Relaxed point defects in CdMg3Se4 (I-42m)

Each is one defect in a periodic cell, named by the atoms that it adds and removes. Nearby atoms may have rearranged, and its site needn't be the most stable one. Unless it was free, the lattice is the bulk crystal's, which may come from another functional.

As in place of one Se atom (AsCd6Mg18Se23, charge +1), relaxed in r2SCAN+rVV10:
48
Lattice="2.9849 -8.9548 -5.9669 2.9849 8.9548 -5.9669 8.9548 -2.9849 5.9669" pbc="T T T"
Mg 5.986 -3.09 -8.876
Mg 8.968 -0.137 -8.727
Se 5.244 1.267 -8.231
Se 4.432 -4.568 -7.435
Se 7.498 -1.71 -7.364
Mg 6.133 -0.026 -6.079
Mg 11.954 -0.022 -5.956
Mg 5.925 6.026 -5.932
Mg 5.815 -5.93 -5.814
Cd 9.017 -3.198 -5.828
Se 13.402 -4.804 -4.515
Se 4.526 -1.309 -4.527
Se 7.402 1.467 -4.462
Se 10.524 -1.503 -4.448
Se 4.556 4.453 -4.421
Se 7.338 -4.574 -4.307
As 4.129 -7.729 -3.992
Mg 12.094 -3.075 -3.207
Mg 3.122 -5.439 -3.142
Mg 8.943 -0.046 -3.07
Mg 5.975 -2.827 -3.007
Mg 2.977 0.014 -2.96
Mg 8.899 5.925 -2.968
Mg 8.973 -5.979 -2.91
Mg 5.889 2.86 -2.905
Se 10.464 -4.294 -1.623
Se 10.413 1.502 -1.65
Se 10.353 -10.505 -1.477
Se 7.506 -7.502 -1.463
Se 4.516 -4.249 -1.462
Se 1.52 -1.526 -1.539
Se 7.479 -1.423 -1.518
Se 7.468 4.33 -1.544
Se 4.284 1.535 -1.364
Cd 11.93 -5.822 -0.076
Mg 8.921 -2.953 -0.074
Mg 8.876 2.84 -0.068
Cd 5.962 -5.944 0.002
Cd 5.901 -0.012 0.083
Cd 11.897 5.875 0.056
Cd 11.597 0.315 0.29
Se 10.349 -7.329 1.414
Se 7.479 -4.374 1.49
Se 10.355 -1.555 1.547
Se 4.384 -1.54 1.596
Se 7.468 1.489 1.578
Mg 8.929 -5.872 2.946
Mg 8.858 -0.075 3.057

As in place of one Se atom (AsCd6Mg18Se23, charge +3), loosely relaxed in r2SCAN+rVV10:
48
Lattice="2.9849 -8.9548 -5.9669 2.9849 8.9548 -5.9669 8.9548 -2.9849 5.9669" pbc="T T T"
As 6.755 0.63 -9.342
Mg 5.768 -3.131 -9.174
Mg 9.38 -0.019 -8.493
Se 4.788 1.308 -8.008
Se 7.235 -1.342 -7.905
Se 4.461 -4.535 -7.5
Mg 6.273 -5.711 -6.295
Mg 5.954 -0.002 -6.034
Cd 9.203 -3.359 -5.783
Cd 14.775 -3.2 -5.835
Se 13.101 -4.789 -4.607
Se 10.437 -1.451 -4.574
Se 7.418 1.428 -4.584
Se 4.527 -1.385 -4.499
Se 4.49 4.456 -4.541
Se 7.369 -4.56 -4.373
Mg 11.84 -3.097 -3.213
Mg 8.882 -0.057 -3.101
Mg 5.893 2.847 -3.125
Mg 9.054 -5.984 -2.975
Mg 5.975 -2.856 -3.003
Mg 2.966 -0.016 -2.98
Mg 2.898 -5.42 -2.605
Se 10.415 1.482 -1.757
Se 7.407 4.367 -1.72
Se 10.424 -4.36 -1.561
Se 7.51 -1.485 -1.543
Se 4.47 1.447 -1.537
Se 10.465 -10.444 -1.375
Se 1.548 -1.476 -1.429
Se 7.706 -7.325 -1.29
Se 4.6 -4.218 -1.334
Mg 8.777 2.764 -0.257
Cd 11.959 -5.862 -0.06
Mg 8.922 -2.969 -0.05
Mg 9.11 -8.923 0.118
Mg 2.993 -2.858 0.126
Cd 5.981 -0.06 0.05
Cd 6.042 -5.866 0.152
Cd 11.562 0.237 0.158
Se 10.391 -1.578 1.521
Se 7.499 1.458 1.528
Se 10.517 -7.374 1.561
Se 7.546 -4.319 1.608
Se 4.428 -1.435 1.665
Mg 9.01 -5.847 2.993
Mg 8.913 -0.091 3.01
Mg 6.007 -2.926 3.059

As in place of one Se atom (AsCd6Mg18Se23, charge +2, atomic moments summing to 0.5 μB), relaxed in r2SCAN+rVV10:
48
Lattice="2.9849 -8.9548 -5.9669 2.9849 8.9548 -5.9669 8.9548 -2.9849 5.9669" pbc="T T T"
As 6.853 0.994 -9.713
Mg 5.96 -3.07 -8.961
Mg 9.034 -0.109 -8.589
Se 5.052 1.158 -8.066
Se 4.444 -4.56 -7.492
Se 7.463 -1.722 -7.392
Mg 6.261 -5.677 -6.221
Cd 14.735 -3.023 -5.962
Cd 3.009 -2.892 -6.011
Mg 6.116 -0.112 -5.978
Mg 11.948 0.006 -5.919
Cd 9.045 -3.174 -5.844
Se 13.345 -4.782 -4.541
Se 10.518 -1.502 -4.45
Se 4.501 -1.37 -4.476
Se 7.46 1.422 -4.497
Se 4.561 4.461 -4.45
Se 7.376 -4.57 -4.301
Mg 11.955 -3.154 -3.19
Mg 5.945 -2.876 -2.991
Mg 8.948 -0.07 -3.04
Mg 2.959 0.01 -2.969
Mg 5.978 2.865 -3.017
Mg 8.861 5.976 -2.983
Mg 9.016 -6.008 -2.94
Mg 2.841 -5.45 -2.81
Se 10.446 1.487 -1.669
Se 10.439 -4.374 -1.563
Se 7.467 4.351 -1.575
Se 10.314 -10.424 -1.513
Se 1.488 -1.455 -1.483
Se 7.475 -1.476 -1.527
Se 4.443 1.477 -1.503
Se 7.544 -7.444 -1.431
Se 4.491 -4.273 -1.414
Mg 8.913 -2.973 -0.068
Mg 8.882 2.83 -0.137
Cd 5.992 -5.921 0.045
Mg 2.931 -2.871 0.058
Cd 5.96 -0.035 0.086
Cd 11.603 0.298 0.282
Se 10.366 -7.35 1.472
Se 7.466 -4.337 1.528
Se 10.367 -1.572 1.522
Se 7.509 1.492 1.543
Se 4.343 -1.445 1.607
Mg 8.929 -5.827 2.964
Mg 8.886 -0.084 3.007

As in place of one Se atom (AsCd16Mg48Se63, charge -1), relaxed in r2SCAN+rVV10:
128
Lattice="11.9398 0 -11.9337 0 -11.9398 11.9337 0 -11.9398 -11.9337" pbc="T T T"
Mg 11.928 -14.89 -20.898
Mg 8.98 -11.945 -20.894
Se 10.471 -10.477 -19.418
Cd 8.958 -14.918 -17.9
Cd 8.958 -8.958 -17.896
Se 10.496 -13.384 -16.377
Se 7.422 -10.492 -16.375
Se 10.487 -7.413 -16.367
Mg 11.927 -20.902 -14.895
Mg 8.957 -17.906 -14.916
Mg 5.969 -14.919 -14.918
Mg 11.936 -14.925 -14.918
Mg 8.954 -11.943 -14.921
Mg 8.955 -5.966 -14.915
Se 10.416 -16.382 -13.457
Se 7.497 -13.463 -13.46
Se 4.452 -10.396 -13.499
Se 10.41 -10.406 -13.465
Se 7.505 -7.497 -13.466
Se 10.403 -4.435 -13.465
Mg 2.97 -14.889 -11.95
Mg 8.983 -20.899 -11.944
Cd 5.972 -17.899 -11.934
Mg 8.955 -14.922 -11.948
Cd 5.927 -11.932 -11.93
Mg 2.96 -8.98 -11.93
Mg 8.948 -8.955 -11.939
Cd 5.978 -5.964 -11.916
Cd 0.129 -11.799 -11.793
Se 10.379 -19.424 -10.39
Se 7.508 -16.367 -10.409
Se 4.45 -13.498 -10.397
Se 10.406 -13.475 -10.407
Se 7.499 -10.407 -10.412
Se 4.454 -7.491 -10.418
Se 10.404 -7.501 -10.41
Se 7.515 -4.422 -10.406
Se 10.405 -1.525 -10.43
As 1.6 -10.336 -10.343
Mg 5.974 -20.889 -8.953
Mg 2.98 -17.896 -8.957
Mg 5.974 -14.926 -8.951
Mg 2.971 -11.909 -8.975
Mg 8.95 -11.936 -8.956
Mg 0.028 -8.967 -8.971
Mg 5.953 -8.958 -8.954
Mg 11.937 -8.95 -8.952
Mg 2.986 -5.993 -8.956
Mg 8.954 -5.962 -8.951
Mg 8.949 -17.899 -8.948
Mg 5.974 -2.984 -8.95
Se 7.42 -19.357 -7.492
Se 4.518 -16.455 -7.495
Se 10.485 -16.447 -7.492
Se 1.462 -13.406 -7.487
Se 7.426 -13.391 -7.494
Se 4.55 -10.496 -7.469
Se 10.483 -10.483 -7.497
Se 1.442 -7.387 -7.468
Se 7.424 -7.421 -7.499
Se 4.517 -4.517 -7.5
Se 10.489 -4.509 -7.501
Se 7.424 -1.448 -7.498
Cd 2.98 -20.893 -5.955
Mg 5.97 -17.904 -5.974
Cd 2.979 -14.919 -5.964
Cd 8.957 -14.916 -5.957
Mg 0.007 -11.934 -5.994
Mg 5.984 -11.936 -5.955
Cd 2.986 -8.952 -5.997
Cd 8.951 -8.947 -5.957
Mg 5.97 -5.969 -5.972
Mg 11.937 -5.962 -5.974
Cd 2.99 -2.99 -5.959
Se 4.523 -19.353 -4.446
Se 1.447 -16.456 -4.441
Se 7.419 -16.457 -4.438
Se 4.524 -13.391 -4.433
Se 10.489 -13.383 -4.439
Se 1.455 -10.484 -4.446
Se 7.428 -10.483 -4.427
Se 4.518 -7.417 -4.439
Se 10.492 -7.414 -4.44
Se 1.45 -4.507 -4.427
Se 7.422 -4.515 -4.441
Se 4.518 -1.446 -4.441
Mg 5.977 -20.891 -2.995
Mg 2.986 -17.9 -2.993
Mg 5.97 -14.922 -2.98
Mg 2.985 -11.933 -2.99
Mg 8.966 -11.928 -2.968
Mg 0.004 -8.953 -2.991
Mg 5.973 -8.945 -2.983
Mg 2.988 -5.962 -2.984
Mg 0.004 -2.967 -2.97
Mg 2.97 -0.009 -2.963
Se 1.543 -19.425 -1.562
Se 4.443 -16.375 -1.53
Se 1.535 -13.47 -1.53
Se 7.499 -13.47 -1.53
Se 4.441 -10.405 -1.527
Se 10.409 -10.424 -1.526
Se 1.529 -7.495 -1.528
Se 7.504 -7.497 -1.524
Se 4.435 -4.429 -1.527
Se 1.504 -1.522 -1.527
Cd 0.007 -17.951 0.009
Mg 2.985 -14.93 -0.003
Mg 8.966 -14.907 0.002
Cd 0 -11.939 0.002
Cd 5.983 -11.932 0.01
Mg 2.986 -8.948 -0.007
Cd 0.001 -5.953 0.007
Se 1.536 -16.382 1.525
Se 4.436 -13.472 1.526
Se 1.535 -10.401 1.527
Se 7.511 -10.396 1.531
Se 4.434 -7.498 1.527
Se 1.534 -4.42 1.527
Mg 0.006 -14.931 2.979
Mg 2.987 -11.939 2.983
Se 1.455 -13.393 4.438
Se 4.515 -10.481 4.437
Se 1.454 -7.418 4.435
Mg 0.001 -17.892 5.978
Mg 0.001 -11.936 5.964
Mg 5.97 -11.939 5.962
Se 1.446 -10.487 7.496

As in place of one Se atom (AsCd16Mg48Se63, atomic moments summing to 0.5 μB), relaxed in r2SCAN+rVV10:
128
Lattice="11.9398 0 -11.9337 0 -11.9398 11.9337 0 -11.9398 -11.9337" pbc="T T T"
Mg 11.923 -9.046 -20.758
Se 10.43 -10.539 -19.365
Mg 11.928 -11.959 -17.865
Se 7.424 -10.506 -16.377
Se 10.488 -7.417 -16.368
Se 10.488 -13.42 -16.344
Mg 8.961 -17.915 -14.908
Mg 8.954 -11.949 -14.909
Se 4.494 -10.438 -13.53
Se 10.41 -10.414 -13.458
Se 7.503 -7.499 -13.467
Se 10.403 -4.435 -13.464
Se 10.426 -16.413 -13.433
Se 7.508 -13.488 -13.45
Mg 3.088 -8.985 -12.005
Cd 11.918 -23.776 -11.924
Mg 8.967 -20.906 -11.928
Cd 5.962 -17.902 -11.925
Mg 8.968 -14.939 -11.933
Cd 5.983 -11.935 -11.935
Mg 8.959 -8.951 -11.941
Cd 5.981 -5.961 -11.929
Cd 11.938 -5.959 -11.928
As 1.546 -10.379 -10.477
Se 10.457 -19.505 -10.381
Se 7.508 -16.379 -10.4
Se 10.41 -13.48 -10.403
Se 4.394 -13.413 -10.398
Se 7.511 -10.404 -10.407
Se 4.455 -7.506 -10.417
Se 10.406 -7.501 -10.406
Se 7.512 -4.429 -10.409
Se 10.399 -1.518 -10.43
Mg 8.978 -17.932 -8.96
Mg 5.952 -14.905 -8.969
Mg 8.962 -11.938 -8.951
Mg 5.995 -8.932 -8.953
Mg 2.987 -5.996 -8.956
Mg 8.966 -5.955 -8.95
Mg 5.963 -3 -8.95
Mg 11.927 -2.957 -8.975
Mg 8.943 -0.029 -8.956
Mg 3.027 -11.874 -8.834
Se 7.425 -19.362 -7.502
Se 10.491 -16.465 -7.498
Se 4.506 -16.439 -7.511
Se 1.446 -13.373 -7.492
Se 7.415 -13.388 -7.505
Se 10.488 -10.482 -7.493
Se 1.463 -7.441 -7.475
Se 7.443 -7.408 -7.487
Se 4.51 -4.534 -7.495
Se 10.499 -4.499 -7.497
Se 7.411 -1.473 -7.491
Se 4.564 -10.43 -7.438
Mg 5.966 -17.895 -5.993
Cd 2.981 -14.922 -5.963
Cd 8.949 -14.931 -5.981
Cd 8.965 -8.949 -5.955
Mg 0.004 -5.968 -5.962
Mg 5.977 -5.966 -5.963
Cd 2.985 -2.994 -5.966
Cd 8.953 -2.99 -5.959
Mg 5.966 -0.01 -5.972
Cd 8.933 -20.881 -5.941
Mg 5.992 -11.941 -5.949
Cd 2.994 -8.931 -5.915
Se 4.527 -19.352 -4.457
Se 10.476 -13.395 -4.456
Se 1.453 -16.461 -4.441
Se 7.415 -16.459 -4.448
Se 4.518 -13.389 -4.441
Se 1.453 -10.494 -4.43
Se 7.425 -10.479 -4.432
Se 4.537 -7.399 -4.405
Se 10.5 -7.412 -4.438
Se 1.444 -4.511 -4.429
Se 7.425 -4.522 -4.427
Se 4.517 -1.464 -4.445
Mg 5.994 -20.884 -3.017
Mg 2.987 -17.919 -2.989
Mg 8.952 -17.902 -2.984
Mg 0.004 -14.947 -2.961
Mg 5.962 -14.933 -2.984
Mg 11.929 -14.91 -2.979
Mg 8.942 -11.953 -2.992
Mg 2.99 -11.942 -2.971
Mg 0 -8.954 -2.977
Mg 5.985 -8.949 -2.962
Mg 2.984 -5.952 -2.966
Mg 5.967 -2.987 -2.98
Se 10.368 -10.396 -1.57
Se 1.549 -19.463 -1.53
Se 4.436 -16.388 -1.53
Se 1.536 -13.478 -1.519
Se 7.489 -13.478 -1.533
Se 4.444 -10.407 -1.52
Se 1.531 -7.497 -1.522
Se 7.51 -7.49 -1.499
Se 4.43 -4.414 -1.504
Se 1.495 -1.501 -1.525
Cd 0.029 -17.946 0.021
Mg 2.99 -14.935 0.002
Mg 8.956 -14.915 -0.006
Cd 0.004 -11.943 0.009
Cd 5.976 -11.939 0.01
Mg 2.986 -8.953 0
Mg 2.951 -2.946 -0.009
Se 1.543 -16.386 1.533
Se 4.438 -13.477 1.528
Se 1.538 -10.406 1.531
Se 7.507 -10.408 1.536
Se 4.434 -7.503 1.532
Se 1.532 -4.423 1.527
Mg 0.008 -14.933 2.983
Mg 2.987 -11.944 2.985
Mg 0.001 -8.952 2.983
Mg 5.968 -8.96 2.984
Mg 2.976 -5.965 2.976
Se 1.455 -13.397 4.441
Se 4.516 -10.489 4.442
Se 1.456 -7.422 4.439
Mg -0.001 -11.941 5.962
Cd 2.984 -8.958 5.971
Mg 0.001 -5.966 5.958
Se 1.45 -10.491 7.489
Mg 2.973 -11.957 8.941
Mg 0 -8.961 8.95
